Relaxed structures: Ni(111) on HfO2(101) (tetragonal zirconia structure)

The metal film is strained to fit the substrate, and the learned potential PET-MAD placed it. DFT then relaxed the substrate's upper half and the film's two nearest planes, with the rest of the film rigid.

The substrate's slab alone (12 Hf and 24 O atoms), relaxed in r2SCAN+rVV10:
36
Lattice="0 -7.1372 0 6.2853 -3.5686 0 0 0 26.4873" pbc="T T F"
O 5.249 -9.108 5.5
O 5.249 -5.54 5.5
O 1.784 -7.182 5.749
O 1.784 -3.613 5.749
Hf 4.037 -7.074 6.448
Hf 0.816 -5.418 6.359
Hf 4.037 -3.506 6.448
Hf 0.816 -1.849 6.359
O 3.204 -8.916 7.045
O 3.204 -5.347 7.045
O 5.906 -7.262 7.266
O 5.906 -3.693 7.266
O 1.049 -5.47 8.417
O 1.049 -1.901 8.417
O 3.783 -7.137 8.719
O 3.783 -3.569 8.719
Hf 6.078 -7.137 9.303
Hf 2.936 -5.353 9.303
Hf 6.078 -3.569 9.303
Hf 2.936 -1.784 9.303
O 5.194 -8.926 9.901
O 5.194 -5.357 9.901
O 1.674 -7.254 10.186
O 1.674 -3.685 10.186
O 3.089 -5.475 11.343
O 3.089 -1.906 11.343
O 5.811 -7.138 11.559
O 5.811 -3.57 11.559
Hf 4.963 -8.871 12.152
Hf 1.898 -7.2 12.246
Hf 4.963 -5.303 12.152
Hf 1.898 -3.631 12.246
O 0.933 -5.398 12.861
O 0.933 -1.83 12.861
O 3.761 -7.31 13.096
O 3.761 -3.742 13.096

The strained film alone (36 Ni atoms), relaxed in r2SCAN+rVV10:
36
Lattice="0 -7.1372 0 6.2853 -3.5686 0 0 0 26.4873" pbc="T T F"
Ni 5.413 -8.4 15.337
Ni 3.318 -7.211 15.337
Ni 1.222 -6.021 15.337
Ni 5.413 -6.021 15.337
Ni 3.318 -4.832 15.337
Ni 1.222 -3.642 15.337
Ni 5.413 -3.642 15.337
Ni 3.318 -2.453 15.337
Ni 1.222 -1.263 15.337
Ni 6.129 -9.59 17.347
Ni 4.034 -8.4 17.347
Ni 1.939 -7.211 17.347
Ni 6.129 -7.211 17.347
Ni 4.034 -6.021 17.347
Ni 1.939 -4.832 17.347
Ni 6.129 -4.832 17.347
Ni 4.034 -3.642 17.347
Ni 1.939 -2.453 17.347
Ni 4.752 -9.595 19.369
Ni 2.657 -8.406 19.369
Ni 0.562 -7.216 19.369
Ni 4.752 -7.216 19.369
Ni 2.657 -6.027 19.369
Ni 0.562 -4.837 19.369
Ni 4.752 -4.837 19.369
Ni 2.657 -3.647 19.369
Ni 0.562 -2.458 19.369
Ni 5.45 -8.406 21.37
Ni 3.355 -7.216 21.37
Ni 1.26 -6.027 21.37
Ni 5.45 -6.027 21.37
Ni 3.355 -4.837 21.37
Ni 1.26 -3.647 21.37
Ni 5.45 -3.648 21.37
Ni 3.355 -2.458 21.37
Ni 1.26 -1.268 21.37
